Relaxed structures from a DFT study of these cases:
- tetrakis(tert-butoxo)hafnium adsorbed on a full inhibitor layer of aniline (bound by aniline → C6H6N* + ½ H2; 5.4 per nm²) on bare Cu(111)
- the reaction [C6H6N]* + Hf(OtBu)4 → OtBu* + [C6H6N]Hf(OtBu)3 (Hf(OtBu)4 = tetrakis(tert-butoxo)hafnium) at a full inhibitor layer of aniline (bound by aniline → C6H6N* + ½ H2; 5.4 per nm²) on bare Cu(111)
- the reaction Hf(OtBu)4 → C16H35HfO4* + H* (by C-H scission; Hf(OtBu)4 = tetrakis(tert-butoxo)hafnium) at a full inhibitor layer of aniline (bound by aniline → C6H6N* + ½ H2; 5.4 per nm²) on bare Cu(111)
- tetrakis(tert-butoxo)hafnium adsorbed on a full inhibitor layer of aniline (bound by aniline → C6H6N* + ½ H2; 5.4 per nm²), less one molecule per cell, on bare Cu(111)
- the reaction Hf(OtBu)4 → C16H35HfO4* + H* (by C-H scission; Hf(OtBu)4 = tetrakis(tert-butoxo)hafnium) at a full inhibitor layer of aniline (bound by aniline → C6H6N* + ½ H2; 5.4 per nm²), less one molecule per cell, on bare Cu(111)
- the reaction [C6H6N]* + Hf(OtBu)4 → OtBu* + [C6H6N]Hf(OtBu)3 (Hf(OtBu)4 = tetrakis(tert-butoxo)hafnium) at a full inhibitor layer of aniline (bound by aniline → C6H6N* + ½ H2; 5.4 per nm²), less one molecule per cell, on bare Cu(111)
- the reaction Hf(OtBu)4 → Hf(OtBu)3* + OtBu* (Hf(OtBu)4 = tetrakis(tert-butoxo)hafnium) at a full inhibitor layer of aniline (bound by aniline → C6H6N* + ½ H2; 5.4 per nm²), less one molecule per cell, on bare Cu(111)

They can include metastable forms and reference structures, such as a clean host or a free molecule. Learned potentials proposed many of the starting structures, and made any amorphous part.

A slab (C64Cu108H84HfN8O4), relaxed in r2SCAN+rVV10 with the first 54 atoms held:
269
Lattice="13.0813 0 0 -6.5407 11.3288 0 0 0 35" pbc="T T F"
Cu 2.907 0 6
Cu 7.267 0 6
Cu 11.628 0 6
Cu 0.727 1.259 6
Cu 5.087 1.259 6
Cu 9.448 1.259 6
Cu -1.454 2.518 6
Cu 2.907 2.518 6
Cu 7.267 2.518 6
Cu 0.727 3.776 6
Cu 5.087 3.776 6
Cu 9.448 3.776 6
Cu -1.454 5.035 6
Cu 2.907 5.035 6
Cu 7.267 5.035 6
Cu -3.634 6.294 6
Cu 0.727 6.294 6
Cu 5.087 6.294 6
Cu -1.454 7.553 6
Cu 2.907 7.553 6
Cu 7.267 7.553 6
Cu -3.634 8.811 6
Cu 0.727 8.811 6
Cu 5.087 8.811 6
Cu -5.814 10.07 6
Cu -1.453 10.07 6
Cu 2.907 10.07 6
Cu 1.454 0 8.055
Cu 5.814 0 8.055
Cu 10.174 0 8.055
Cu -0.727 1.259 8.055
Cu 3.634 1.259 8.055
Cu 7.994 1.259 8.055
Cu 1.454 2.518 8.055
Cu 5.814 2.518 8.055
Cu 10.174 2.518 8.055
Cu -0.727 3.776 8.055
Cu 3.634 3.776 8.055
Cu 7.994 3.776 8.055
Cu -2.907 5.035 8.055
Cu 1.454 5.035 8.055
Cu 5.814 5.035 8.055
Cu -0.727 6.294 8.055
Cu 3.634 6.294 8.055
Cu 7.994 6.294 8.055
Cu -2.907 7.553 8.055
Cu 1.454 7.553 8.055
Cu 5.814 7.553 8.055
Cu -5.087 8.811 8.055
Cu -0.727 8.811 8.055
Cu 3.634 8.811 8.055
Cu -2.907 10.07 8.055
Cu 1.454 10.07 8.055
Cu 5.814 10.07 8.055
Cu 8.679 0.02 10.057
Cu 6.532 1.224 10.1
Cu 2.176 1.251 10.113
Cu 10.895 1.261 10.089
Cu 4.376 2.501 10.084
Cu 8.715 2.535 10.089
Cu 2.186 3.771 10.091
Cu 6.5 3.768 10.106
Cu 10.9 3.757 10.091
Cu 0.017 5.035 10.071
Cu -2.215 6.298 10.096
Cu 2.193 6.296 10.134
Cu 6.553 6.283 10.104
Cu 4.357 7.536 10.086
Cu 8.706 7.532 10.086
Cu -2.15 8.813 10.076
Cu 2.146 8.798 10.093
Cu 4.363 10.036 10.072
Cu -4.371 10.075 10.076
Cu 0.004 10.072 10.115
Cu -6.534 11.32 10.097
Cu -2.201 11.302 10.147
Cu -0.019 2.467 10.155
Cu 4.332 5 10.153
Cu 8.75 5.015 10.156
Cu 0.029 7.531 10.15
Cu 6.518 8.759 10.164
Cu 7.271 2.491 12.045
Cu -1.43 5.073 12.013
Cu -3.595 8.846 11.99
Cu 2.836 10.187 11.962
Cu 11.615 0.003 12.054
Cu 5.093 1.244 12.085
Cu 9.414 1.247 12.054
Cu 2.957 2.555 12.063
Cu 0.725 3.743 12.052
Cu 7.266 4.982 12.099
Cu 5.113 6.263 12.077
Cu -1.461 7.522 12.097
Cu 2.931 7.622 12.117
Cu 7.249 10.021 12.081
Cu -1.446 2.521 12.233
Cu 2.88 5.068 12.219
Cu 0.723 8.85 12.198
Cu 5.106 8.8 12.241
Cu -1.463 10.071 12.209
Cu -3.624 11.302 12.241
Cu 0.742 1.216 12.263
Cu 9.436 3.73 12.267
Cu 5.106 3.761 12.278
Cu -3.617 6.295 12.254
Cu 0.72 6.271 12.257
Cu 7.276 7.501 12.268
N 3.739 8.587 13.709
N -0.139 9.814 13.68
N 1.927 0.722 13.822
N 10.731 3.365 13.812
N 1.865 5.694 13.849
N 8.565 7.242 13.794
H 3.217 9.462 13.828
H 0.198 10.761 13.846
H 6.931 2.069 13.989
H 0.64 3.254 14.017
H -2.089 4.327 14.04
H -4.083 8.148 13.991
H 2.508 1.506 14.123
N 4.528 3.3 14.056
H 6.509 10.194 14.149
H 2.312 6.547 14.175
H 10.943 0.725 14.298
H 3.731 3.828 14.404
H 7.431 4.835 14.367
H -0.159 7.221 14.382
H 5.192 6.452 14.546
C -0.595 9.264 14.903
C 1.594 0.017 14.992
C 6.449 2.094 14.976
C 10.594 2.712 15.05
C 0.903 3.719 14.973
C 1.509 4.978 15.007
C 3.893 8.114 15.017
C -5.983 10.409 15.046
C 5.204 2.735 15.118
C 8.373 6.659 15.056
C 10.728 1.326 15.182
C 7.774 5.408 15.233
C -0.544 7.887 15.151
C 4.681 7.003 15.337
H -1.216 11.151 15.715
H 2.585 9.628 15.811
H 8.102 1.102 15.9
C -1.092 10.096 15.915
C 7.126 1.55 16.055
H 0.13 2.054 16.074
C 0.607 3.024 16.137
H 10.305 4.548 16.131
H -3.803 8.327 16.067
C 3.237 8.794 16.054
C 2.286 0.296 16.177
H 3.107 1.004 16.151
C 10.4 3.47 16.214
C 8.805 7.358 16.191
C 6.749 9.806 16.246
C 1.768 5.532 16.269
H 2.175 6.531 16.329
H 5.95 9.078 16.263
C 10.692 0.727 16.435
C 4.671 2.794 16.428
C -0.903 7.371 16.391
C 7.62 4.881 16.504
H 4.325 10.992 16.518
H 3.717 3.292 16.583
H 7.175 3.907 16.625
H -0.844 6.301 16.557
C 4.837 6.621 16.661
H 5.446 5.758 16.89
C -1.412 9.583 17.164
C 6.573 1.599 17.331
C 0.911 3.57 17.379
C 1.479 4.838 17.433
C -1.3 8.219 17.42
C 3.443 8.437 17.375
C -5.677 10.138 17.425
C -4.625 11.046 17.379
C 5.338 2.222 17.503
C 10.328 2.862 17.456
C 8.63 6.833 17.461
C 10.48 1.485 17.581
C 8.038 5.588 17.627
C 4.25 7.35 17.691
H -1.772 10.253 17.94
H 7.1 1.163 18.172
H 2.986 9.03 18.155
H 0.686 3.014 18.281
H 10.157 3.477 18.333
H -4.12 7.41 18.317
H -4.073 11.305 18.278
H 1.696 5.305 18.389
H -1.561 7.819 18.395
H 7.107 9.673 18.358
H 4.883 2.262 18.488
H 10.454 1.009 18.554
H 7.902 5.163 18.615
H 4.407 7.06 18.722
H 1.094 9.171 19.022
H -0.824 4.637 19.336
H 3.899 4.933 19.525
H -4.017 9.468 19.547
H -2.971 5.873 19.696
N 1.046 9.369 20.023
H 2.624 3.895 20.177
H 3.584 8.595 20.31
H 1.888 0.44 20.441
C -0.812 4.345 20.387
C 3.519 4.465 20.435
Cu -0.65 10.07 20.409
C 2.159 10.193 20.441
H -1.296 3.368 20.473
H -3.023 8.397 20.541
C -3.802 9.164 20.572
C 3.436 9.639 20.56
H 7.517 0.632 20.715
H 0.23 4.248 20.702
C -2.963 5.56 20.741
O -2.172 10.923 20.727
C 8.512 0.202 20.79
H 4.269 3.762 20.804
H 9.579 4.612 20.817
O 2.215 6.407 20.982
H 4.888 6.767 20.965
H -4.707 8.724 21.007
C 4.505 10.409 21.002
O -0.851 6.637 21.061
H 5.49 9.964 21.08
C 9.58 0.967 21.242
C -1.531 5.391 21.227
C 10.851 0.412 21.349
H -3.488 6.309 21.334
Hf 0.772 7.638 21.316
C 2.175 0.122 21.446
C -3.288 10.363 21.371
H 9.415 2.005 21.51
C 3.203 5.509 21.499
H 11.685 1.011 21.695
C 4.446 6.318 21.857
H 2.569 0.991 21.978
H -5.258 11.096 21.968
H 5.199 5.676 22.319
H 1.753 4.247 22.486
H 4.189 7.114 22.559
C 2.635 4.837 22.745
C -1.505 5.033 22.709
H -2.148 9.133 22.726
C -2.92 9.907 22.786
H -2.029 4.091 22.892
H -0.476 4.924 23.059
O 0.971 8.256 23.093
H 3.37 4.167 23.194
H -1.988 5.819 23.293
H -3.782 9.497 23.323
H -2.521 10.749 23.357
H 2.351 5.589 23.485
H 1.687 10.75 23.615
H -0.071 10.568 23.72
C 0.874 10.347 24.221
H 3.195 8.902 24.333
C 1.039 8.841 24.387
H -1.051 8.481 24.782
C 2.405 8.511 24.978
H 2.532 7.431 25.073
C -0.083 8.248 25.229
H 0.882 10.844 25.194
H 0.023 7.163 25.286
H 2.514 8.959 25.967
H -0.061 8.654 26.242

A slab (C46Cu108H51N7O), relaxed in r2SCAN+rVV10 with the first 54 atoms held:
213
Lattice="13.0813 0 0 -6.5407 11.3288 0 0 0 35" pbc="T T F"
Cu 2.907 0 6
Cu 7.267 0 6
Cu 11.628 0 6
Cu 0.727 1.259 6
Cu 5.087 1.259 6
Cu 9.448 1.259 6
Cu -1.454 2.518 6
Cu 2.907 2.518 6
Cu 7.267 2.518 6
Cu 0.727 3.776 6
Cu 5.087 3.776 6
Cu 9.448 3.776 6
Cu -1.454 5.035 6
Cu 2.907 5.035 6
Cu 7.267 5.035 6
Cu -3.634 6.294 6
Cu 0.727 6.294 6
Cu 5.087 6.294 6
Cu -1.454 7.553 6
Cu 2.907 7.553 6
Cu 7.267 7.553 6
Cu -3.634 8.811 6
Cu 0.727 8.811 6
Cu 5.087 8.811 6
Cu -5.814 10.07 6
Cu -1.453 10.07 6
Cu 2.907 10.07 6
Cu 1.454 0 8.055
Cu 5.814 0 8.055
Cu 10.174 0 8.055
Cu -0.727 1.259 8.055
Cu 3.634 1.259 8.055
Cu 7.994 1.259 8.055
Cu 1.454 2.518 8.055
Cu 5.814 2.518 8.055
Cu 10.174 2.518 8.055
Cu -0.727 3.776 8.055
Cu 3.634 3.776 8.055
Cu 7.994 3.776 8.055
Cu -2.907 5.035 8.055
Cu 1.454 5.035 8.055
Cu 5.814 5.035 8.055
Cu -0.727 6.294 8.055
Cu 3.634 6.294 8.055
Cu 7.994 6.294 8.055
Cu -2.907 7.553 8.055
Cu 1.454 7.553 8.055
Cu 5.814 7.553 8.055
Cu -5.087 8.811 8.055
Cu -0.727 8.811 8.055
Cu 3.634 8.811 8.055
Cu -2.907 10.07 8.055
Cu 1.454 10.07 8.055
Cu 5.814 10.07 8.055
Cu 8.678 0.019 10.059
Cu 6.538 1.229 10.082
Cu 10.896 1.257 10.091
Cu 4.368 2.495 10.086
Cu 8.721 2.534 10.086
Cu 2.197 3.75 10.108
Cu 6.502 3.769 10.097
Cu 10.903 3.752 10.089
Cu 0.021 5.027 10.071
Cu 4.329 5.009 10.13
Cu -2.217 6.296 10.101
Cu 2.189 6.295 10.123
Cu 6.551 6.283 10.099
Cu 4.352 7.542 10.085
Cu 8.703 7.53 10.088
Cu -2.155 8.805 10.077
Cu 2.142 8.802 10.089
Cu 4.365 10.037 10.071
Cu -4.374 10.074 10.081
Cu -0.001 10.077 10.112
Cu -6.53 11.321 10.097
Cu -2.211 11.295 10.142
Cu 2.185 1.261 10.157
Cu -0.02 2.462 10.158
Cu 8.754 5.016 10.153
Cu 0.025 7.532 10.151
Cu 6.512 8.759 10.167
Cu 7.278 2.502 12.035
Cu -1.434 5.065 12.008
Cu -3.604 8.831 12
Cu 2.851 10.184 11.961
Cu 11.619 0.001 12.057
Cu 5.126 1.201 12.05
Cu 9.41 1.246 12.056
Cu 0.728 3.726 12.054
Cu 7.263 4.984 12.09
Cu 5.105 6.272 12.067
Cu -1.466 7.51 12.108
Cu 2.917 7.621 12.112
Cu 7.242 10.015 12.082
Cu 3.013 2.535 12.167
Cu 11.63 2.508 12.244
Cu 5.117 3.781 12.218
Cu 2.874 5.075 12.183
Cu 0.72 6.259 12.236
Cu 0.728 8.864 12.183
Cu -1.469 10.048 12.187
Cu 0.748 1.207 12.277
Cu 9.444 3.736 12.258
Cu -3.627 6.299 12.274
Cu 7.263 7.506 12.257
Cu 5.083 8.806 12.258
Cu -3.633 11.277 12.275
N 3.693 8.577 13.719
N -0.16 9.769 13.699
H 6.433 1.682 13.785
N 10.707 3.36 13.812
N 1.86 5.641 13.838
N 8.497 7.19 13.82
N 1.882 0.664 13.869
N 4.197 3.199 13.873
H 3.152 9.436 13.856
H 0.098 10.724 13.931
H 0.61 3.207 14.005
H -2.043 4.296 14.052
H -4.189 8.098 14.065
H 2.475 1.44 14.165
H 3.553 3.894 14.245
H 7.674 4.63 14.215
H 2.339 6.475 14.173
H 6.398 10.203 14.17
H 10.597 0.705 14.267
H 0.027 7.194 14.272
H 5.185 6.454 14.493
C 6.029 1.844 14.798
C -0.705 9.126 14.817
C 1.468 0.019 15.047
C 4.879 2.636 14.953
C 10.483 2.712 15.04
C 0.821 3.7 14.96
C 1.453 4.947 14.994
C 8.195 6.564 15.038
C -0.574 7.747 14.986
C 3.836 8.059 15.015
C 7.782 5.232 15.123
C 6.94 10.447 15.089
C 10.445 1.319 15.157
C 4.65 6.96 15.299
H -1.779 10.857 15.569
H 7.646 0.781 15.725
C -1.456 9.846 15.794
C 6.721 1.329 15.884
H 2.448 9.476 15.855
H -0.058 2.087 16.059
C 0.443 3.045 16.124
H 10.393 4.554 16.139
C -1.122 7.079 16.082
C 3.146 8.671 16.072
C 10.371 3.472 16.212
H -0.97 6.011 16.177
C 8.338 7.284 16.231
H -4.45 8.326 16.178
C 2.098 0.334 16.261
H 2.926 1.033 16.256
C 4.447 2.876 16.272
C 1.684 5.513 16.254
H 2.124 6.497 16.313
H 5.674 9.219 16.296
C 6.501 9.914 16.292
C 10.307 0.717 16.4
H 3.566 3.491 16.432
H 7.311 3.591 16.392
C 7.583 4.633 16.354
H 3.787 10.969 16.479
C 4.806 6.534 16.61
H 5.431 5.677 16.808
C -1.983 9.163 16.921
C -1.793 7.774 17.067
C 6.271 1.564 17.182
C 5.127 2.341 17.358
C 10.221 2.867 17.448
C 0.702 3.613 17.367
C 1.323 4.854 17.42
C 3.35 8.281 17.387
Cu -0.194 9.983 17.371
C 7.761 5.346 17.535
C 8.121 6.685 17.461
C 7.105 10.27 17.493
C -4.897 11.147 17.465
C 10.186 1.482 17.555
H -2.682 9.682 17.57
C 4.196 7.211 17.662
H -2.205 7.259 17.924
H 6.837 1.179 18.021
H 2.811 8.819 18.159
H 0.406 3.094 18.271
H 10.133 3.488 18.332
H 2.133 0.119 18.386
H 4.765 2.552 18.359
H 1.521 5.334 18.373
H 8.238 7.276 18.364
H 6.736 9.865 18.427
H 10.066 0.993 18.513
H 7.604 4.861 18.491
O 1.122 10.27 18.572
H 4.357 6.884 18.683
H -0.163 8.175 19.639
H 1.577 7.956 19.85
C 0.921 10.022 19.946
H -1.197 10.471 19.926
C 0.711 8.524 20.196
H 6.376 0.538 20.283
H 3.055 9.982 20.295
H 8.852 0.243 20.52
C -0.298 10.797 20.46
C 2.175 10.5 20.682
H 0.556 8.306 21.256
H -0.46 10.642 21.53
H 2.108 10.317 21.757

A molecule (C18H33HfNO3), relaxed in r2SCAN+rVV10:
56
C18H33HfNO3
N -0.23 1.803 -1.485
C 0.88 2.621 -1.358
C 2.085 2.098 -0.857
C 3.197 2.907 -0.681
C 3.152 4.258 -1.011
C 1.971 4.783 -1.526
C 0.852 3.983 -1.696
H -1.003 2.283 -1.93
H 2.153 1.038 -0.625
H 4.111 2.474 -0.292
H 4.023 4.887 -0.877
H 1.918 5.832 -1.796
H -0.066 4.409 -2.09
Hf -0.502 -0.009 -0.515
C -3.278 -2.275 0.452
C -3.529 -1.209 -0.61
C -4.512 -0.161 -0.099
C -4.03 -1.839 -1.905
O -2.299 -0.559 -0.888
H -2.88 -1.814 1.359
H -4.199 -2.802 0.706
H -2.553 -3.005 0.086
H -5.482 -0.609 0.121
H -4.127 0.3 0.813
H -4.651 0.619 -0.849
H -4.171 -1.071 -2.666
H -3.302 -2.562 -2.276
H -4.98 -2.351 -1.746
C 1.738 -2.851 -2.634
C 1.734 -2.34 -1.198
C 1.289 -3.435 -0.233
C 3.11 -1.808 -0.809
O 0.808 -1.274 -1.115
H 2.02 -2.048 -3.316
H 2.444 -3.675 -2.753
H 0.742 -3.204 -2.909
H 0.293 -3.792 -0.505
H 1.251 -3.044 0.786
H 1.977 -4.282 -0.254
H 3.861 -2.598 -0.852
H 3.409 -1.008 -1.488
H 3.084 -1.41 0.208
C 1.59 0.327 2.853
C 0.153 0.78 2.616
C 0.066 2.302 2.583
C -0.781 0.199 3.671
O -0.26 0.288 1.352
H 1.95 0.665 3.826
H 1.651 -0.763 2.82
H 2.243 0.738 2.081
H 0.375 2.73 3.539
H -0.959 2.615 2.378
H 0.712 2.698 1.797
H -0.509 0.551 4.668
H -0.73 -0.891 3.661
H -1.81 0.5 3.466

A slab (C58Cu108H78HfN7O4), relaxed in r2SCAN+rVV10 with the first 54 atoms held:
256
Lattice="13.0813 0 0 -6.5407 11.3288 0 0 0 32.5" pbc="T T F"
Cu 2.907 0 6
Cu 7.267 0 6
Cu 11.628 0 6
Cu 0.727 1.259 6
Cu 5.087 1.259 6
Cu 9.448 1.259 6
Cu -1.454 2.518 6
Cu 2.907 2.518 6
Cu 7.267 2.518 6
Cu 0.727 3.776 6
Cu 5.087 3.776 6
Cu 9.448 3.776 6
Cu -1.454 5.035 6
Cu 2.907 5.035 6
Cu 7.267 5.035 6
Cu -3.634 6.294 6
Cu 0.727 6.294 6
Cu 5.087 6.294 6
Cu -1.454 7.553 6
Cu 2.907 7.553 6
Cu 7.267 7.553 6
Cu -3.634 8.811 6
Cu 0.727 8.811 6
Cu 5.087 8.811 6
Cu -5.814 10.07 6
Cu -1.453 10.07 6
Cu 2.907 10.07 6
Cu 1.454 0 8.056
Cu 5.814 0 8.056
Cu 10.174 0 8.056
Cu -0.727 1.259 8.056
Cu 3.634 1.259 8.056
Cu 7.994 1.259 8.056
Cu 1.454 2.518 8.056
Cu 5.814 2.518 8.056
Cu 10.174 2.518 8.056
Cu -0.727 3.776 8.056
Cu 3.634 3.776 8.056
Cu 7.994 3.776 8.056
Cu -2.907 5.035 8.056
Cu 1.454 5.035 8.056
Cu 5.814 5.035 8.056
Cu -0.727 6.294 8.056
Cu 3.634 6.294 8.056
Cu 7.994 6.294 8.056
Cu -2.907 7.553 8.056
Cu 1.454 7.553 8.056
Cu 5.814 7.553 8.056
Cu -5.087 8.811 8.056
Cu -0.727 8.811 8.056
Cu 3.634 8.811 8.056
Cu -2.907 10.07 8.056
Cu 1.454 10.07 8.056
Cu 5.814 10.07 8.056
Cu 6.537 1.207 10.101
Cu 10.894 1.226 10.069
Cu 2.174 1.277 10.114
Cu -0.004 2.483 10.101
Cu 4.353 2.497 10.086
Cu 8.711 2.513 10.062
Cu 2.172 3.773 10.102
Cu 6.491 3.754 10.099
Cu 10.903 3.76 10.067
Cu 4.317 5.002 10.131
Cu 8.73 5.038 10.091
Cu 0.009 5.057 10.084
Cu -2.211 6.293 10.106
Cu 2.186 6.311 10.134
Cu 6.552 6.282 10.092
Cu 4.355 7.536 10.094
Cu -2.182 8.798 10.079
Cu 2.173 8.792 10.109
Cu -0.025 10.048 10.149
Cu 4.387 10.023 10.09
Cu -4.364 10.055 10.114
Cu -6.522 11.314 10.101
Cu -2.224 11.305 10.126
Cu 2.151 11.319 10.071
Cu -4.36 7.561 10.155
Cu 0.03 7.555 10.163
Cu 6.525 8.741 10.178
Cu 5.109 6.228 12.049
Cu 2.944 10.131 12.007
Cu 5.102 1.213 12.072
Cu 9.452 1.271 12.076
Cu 7.284 2.474 12.062
Cu 11.596 2.487 12.098
Cu 2.951 2.577 12.145
Cu 0.672 3.739 12.058
Cu 9.463 3.735 12.089
Cu 7.264 4.942 12.054
Cu -1.478 5.006 12.059
Cu -1.428 7.514 12.08
Cu 7.226 9.993 12.094
Cu 5.086 11.316 12.086
Cu 7.267 0.002 12.247
Cu 2.792 0.087 12.163
Cu 0.665 1.273 12.233
Cu 5.11 3.742 12.238
Cu 2.795 5.092 12.176
Cu -3.601 6.262 12.233
Cu 2.983 7.593 12.18
Cu -3.589 8.824 12.166
Cu -1.495 10.05 12.161
Cu 0.695 6.318 12.252
Cu 7.3 7.419 12.296
Cu 0.793 8.834 12.256
Cu 5.127 8.758 12.302
N 1.791 0.757 13.829
N 3.976 3.272 13.802
N -2.616 9.619 13.783
H 8.295 4.136 13.913
H -0.663 4.285 13.933
N 1.618 5.745 13.903
N 8.52 6.833 13.896
N 3.965 8.193 13.862
N 0.763 10.167 13.864
H 9.59 0.281 14.039
H -5.368 9.481 14.03
H -3.081 10.502 14.003
H 3.363 4.03 14.108
H 5.357 5.839 14.053
H 2.203 1.614 14.191
H -4.252 7.741 14.235
H 3.507 9.043 14.188
H -0.16 9.891 14.196
H 6.33 1.999 14.256
H 2.273 6.437 14.261
H -1.453 7.208 14.312
C 1.135 0.123 14.896
C -0.18 4.397 14.908
C 8.422 4.592 14.902
C -5.702 10.087 14.876
C 4.395 2.617 14.979
C 1 5.147 15.01
C 8.511 5.984 15.013
C 5.02 6.271 15.001
C 4.313 7.477 15.02
C -2.25 9.089 15.03
C 1.525 10.425 15.01
C 2.685 11.212 14.99
C 5.637 1.988 15.098
C -1.651 7.834 15.186
H 8.465 2.689 15.867
H -1.736 3.309 15.885
H 6.589 8.392 15.914
C 0.777 0.847 16.042
H 2.63 3.184 16.05
C -0.801 3.844 16.017
C 8.505 3.762 16.007
C 6.778 9.457 15.957
H 10.794 0.829 16.091
H 0.954 1.912 16.071
C 3.576 2.663 16.115
H 5.921 4.685 16.121
H -2.941 10.84 16.081
C 9.896 0.224 16.156
C 5.359 5.609 16.174
C -2.5 9.853 16.184
C 6.041 1.45 16.312
C 1.541 5.307 16.298
C 8.656 6.514 16.306
C 3.957 7.992 16.276
H 3.428 8.932 16.325
H 0.204 9.338 16.313
C 1.087 9.96 16.263
H 7.025 1.014 16.393
H 2.456 5.874 16.422
H -4.336 7.588 16.432
H -0.917 6.364 16.548
C -1.346 7.349 16.45
C 0.184 0.218 17.123
C 6.455 10.182 17.096
C 3.974 2.109 17.321
C -0.248 4.005 17.283
C 8.649 4.302 17.28
C 5.216 1.494 17.43
C 0.932 4.735 17.406
C 8.717 5.686 17.415
C 5.005 6.139 17.411
C 4.304 7.339 17.448
C -2.177 9.37 17.441
C 1.731 10.334 17.431
C 2.872 11.135 17.392
C -1.606 8.109 17.585
H 5.989 9.688 17.94
H -0.079 0.812 17.993
H 8.71 3.655 18.146
H 3.311 2.17 18.178
H -0.737 3.586 18.154
H 9.921 0.097 18.303
H 5.285 5.622 18.321
H -2.365 9.981 18.315
H 5.54 1.064 18.371
H 1.388 4.872 18.38
H 8.839 6.134 18.395
H 4.019 7.781 18.397
H 1.324 10.001 18.381
H -1.365 7.728 18.571
H 1.425 7.654 18.907
H 7.844 1.574 19.119
H -4.21 8.614 19.117
H -4.218 11.121 19.069
H 5.912 3.113 19.542
C 1.394 7.201 19.9
H 2.951 9.461 19.868
H 2.201 6.466 19.967
H 0.441 6.679 20.007
C -4.517 11.143 20.118
C 8.163 1.682 20.157
H 8.905 2.482 20.213
C -4.525 8.632 20.161
H 7.466 8.579 20.191
H -5.607 11.205 20.155
H 8.636 0.747 20.468
H 2.441 0.711 20.583
C 6.23 3.229 20.579
H 6.875 4.109 20.645
H -4.119 7.751 20.664
C 2.876 8.99 20.849
O 0.495 9.202 20.837
C -4.024 9.899 20.848
O -2.605 9.896 20.816
O 6.071 0.88 20.977
C 1.542 8.258 20.987
H 3.713 8.297 20.965
C 6.967 1.981 21.053
H 5.346 3.394 21.199
Hf -0.871 10.393 21.509
H 2.961 9.766 21.613
C -4.47 9.929 22.307
C 1.427 7.623 22.37
H -5.559 9.904 22.387
C 7.414 2.14 22.504
H 2.217 6.888 22.532
H 0.462 7.121 22.473
H 8.086 2.992 22.619
H 7.937 1.24 22.838
H -4.061 9.07 22.844
H -4.11 10.842 22.788
H 6.545 2.291 23.149
H 1.5 8.391 23.143
O -0.87 10.317 23.418
H -2.268 8.58 24.819
C -0.956 10.294 24.831
H 4.738 0.95 24.892
H -0.546 8.177 24.92
H -3.005 10.978 24.861
H 7.191 0.387 25.081
H 1.176 10.024 25.056
C -1.314 8.874 25.259
C -2.038 11.28 25.263
C 0.397 10.705 25.403
H -1.395 8.802 26.345
H -2.112 11.321 26.351
H 0.38 10.682 26.494
